Relaxed structures from a DFT study of Pd on Cu's site at the coherent twin boundary on (111) in Cu (Fm-3m)

They can include metastable forms and reference structures, such as a clean host or a free molecule. Learned potentials proposed many of the starting structures, and made any amorphous part.

A guest at one site (Cu191Pd), relaxed in r2SCAN:
192
Lattice="7.5852 -4.3793 0 0 8.7586 0 0 0 33.0426" pbc="T T T"
Cu 5.061 -2.922 2.064
Cu 1.285 -0.742 2.1
Cu 3.8 -0.734 2.068
Cu 6.321 -0.722 2.068
Cu 0 1.484 2.1
Cu 2.524 1.457 2.064
Cu 5.05 1.456 2.068
Cu 3.785 3.645 2.068
Cu 6.3 3.638 2.1
Cu 1.264 3.658 2.068
Cu 0 5.844 2.064
Cu 2.536 5.835 2.068
Cu 6.32 -3.649 4.142
Cu 2.535 -1.463 4.14
Cu 5.061 -1.461 4.131
Cu 1.265 0.731 4.142
Cu 3.789 0.727 4.131
Cu 6.32 0.734 4.131
Cu 0 2.927 4.14
Cu 2.524 2.918 4.131
Cu 5.051 2.916 4.14
Cu 1.265 5.113 4.131
Cu 3.796 5.106 4.131
Cu 0 7.297 4.142
Cu 3.795 -2.191 6.196
Cu 6.322 -2.189 6.198
Cu 0 0 6.201
Cu 2.529 -0.001 6.198
Cu 5.057 0 6.192
Cu 1.264 2.191 6.198
Cu 3.79 2.188 6.196
Cu 6.32 2.19 6.198
Cu 0 4.382 6.196
Cu 2.528 4.379 6.192
Cu 5.056 4.378 6.198
Cu 1.265 6.569 6.198
Cu 5.057 -2.92 8.264
Cu 1.264 -0.73 8.266
Cu 3.793 -0.73 8.263
Cu 6.321 -0.729 8.263
Cu 0 1.46 8.266
Cu 2.528 1.46 8.264
Cu 5.056 1.459 8.263
Cu 3.792 3.649 8.263
Cu 6.321 3.649 8.266
Cu 1.265 3.65 8.263
Cu 0 5.839 8.264
Cu 2.529 5.838 8.263
Cu 3.792 -2.189 10.33
Cu 6.321 -2.189 10.331
Cu 0 0 10.332
Cu 2.529 0 10.331
Cu 5.057 0 10.33
Cu 1.264 2.19 10.331
Cu 3.793 2.19 10.33
Cu 6.321 2.189 10.331
Cu 0 4.379 10.33
Cu 2.528 4.379 10.33
Cu 5.056 4.379 10.331
Cu 1.264 6.569 10.331
Cu 6.321 -3.649 12.392
Cu 2.528 -1.46 12.392
Cu 5.057 -1.46 12.392
Cu 1.264 0.73 12.392
Cu 3.793 0.73 12.392
Cu 6.321 0.73 12.392
Cu 0 2.92 12.392
Cu 2.529 2.92 12.392
Cu 5.057 2.92 12.392
Cu 1.264 5.109 12.392
Cu 3.792 5.109 12.392
Cu 0 7.299 12.392
Cu 5.057 -2.92 14.454
Cu 1.264 -0.73 14.454
Cu 3.793 -0.73 14.454
Cu 6.321 -0.73 14.454
Cu 0 1.46 14.454
Cu 2.528 1.46 14.454
Cu 5.057 1.46 14.454
Cu 1.264 3.649 14.454
Cu 3.793 3.65 14.454
Cu 6.321 3.649 14.454
Cu 0 5.839 14.454
Cu 2.528 5.839 14.454
Cu 3.793 -2.19 16.516
Cu 6.321 -2.189 16.516
Cu 0 0 16.516
Cu 2.529 0 16.516
Cu 5.057 0 16.516
Cu 1.264 2.19 16.516
Cu 3.793 2.19 16.516
Cu 6.321 2.189 16.516
Cu 0 4.379 16.516
Cu 2.528 4.379 16.516
Cu 5.057 4.379 16.516
Cu 1.264 6.569 16.516
Cu 6.321 -3.649 18.578
Cu 2.528 -1.46 18.578
Cu 5.057 -1.46 18.578
Cu 1.264 0.73 18.578
Cu 3.793 0.73 18.578
Cu 6.321 0.73 18.578
Cu 0 2.92 18.578
Cu 2.528 2.92 18.578
Cu 5.057 2.92 18.578
Cu 1.264 5.109 18.578
Cu 3.793 5.109 18.578
Cu 0 7.299 18.578
Cu 5.057 -2.92 20.639
Cu 1.264 -0.73 20.639
Cu 3.793 -0.73 20.64
Cu 6.321 -0.73 20.64
Cu 0 1.46 20.639
Cu 2.528 1.46 20.639
Cu 5.057 1.46 20.64
Cu 1.264 3.65 20.64
Cu 3.792 3.649 20.64
Cu 6.321 3.649 20.639
Cu 0 5.839 20.639
Cu 2.529 5.839 20.64
Cu 3.793 -2.19 22.702
Cu 6.321 -2.189 22.7
Cu 0 0 22.7
Cu 2.529 0 22.7
Cu 5.057 0 22.701
Cu 1.264 2.19 22.7
Cu 3.792 2.189 22.702
Cu 6.321 2.189 22.7
Cu 0 4.38 22.702
Cu 2.528 4.379 22.701
Cu 5.056 4.379 22.7
Cu 1.264 6.569 22.7
Cu 6.321 -3.649 24.766
Cu 2.528 -1.46 24.768
Cu 5.056 -1.459 24.769
Cu 1.264 0.73 24.766
Cu 3.793 0.73 24.769
Cu 6.321 0.729 24.769
Cu 0 2.919 24.768
Cu 2.529 2.92 24.769
Cu 5.057 2.92 24.768
Cu 1.265 5.108 24.769
Cu 3.792 5.109 24.769
Cu 0 7.299 24.766
Cu 3.79 -2.188 26.836
Cu 6.32 -2.19 26.833
Cu 0 0 26.831
Cu 2.529 0.001 26.833
Cu 5.057 0 26.839
Cu 1.265 2.19 26.833
Cu 3.795 2.191 26.836
Cu 6.322 2.189 26.833
Cu 0 4.376 26.836
Cu 2.528 4.379 26.839
Cu 5.056 4.38 26.833
Cu 1.264 6.568 26.833
Cu 5.051 -2.916 28.892
Cu 1.265 -0.731 28.89
Cu 3.789 -0.727 28.9
Cu 6.32 -0.734 28.9
Cu 0 1.461 28.89
Cu 2.535 1.463 28.892
Cu 5.061 1.461 28.9
Cu 1.265 3.645 28.9
Cu 6.32 3.649 28.89
Cu 3.796 3.652 28.9
Cu 0 5.832 28.892
Cu 2.524 5.84 28.9
Cu 6.3 -3.638 30.932
Cu 1.285 0.742 30.932
Cu 0 7.275 30.932
Cu 2.524 -1.457 30.968
Cu 5.05 -1.456 30.963
Cu 3.8 0.734 30.963
Cu 6.321 0.722 30.963
Cu 0 2.915 30.968
Cu 2.536 2.924 30.963
Cu 5.061 2.922 30.968
Cu 1.264 5.101 30.963
Cu 3.785 5.113 30.963
Cu 3.793 -2.19 33.037
Cu 6.302 -2.157 33.037
Pd 0 0 33.037
Cu 2.567 0 33.037
Cu 5.057 0 33.037
Cu 1.283 2.223 33.037
Cu 3.793 2.19 33.037
Cu 6.302 2.157 33.037
Cu 0 4.379 33.037
Cu 2.528 4.379 33.037
Cu 5.019 4.379 33.037
Cu 1.283 6.536 33.037
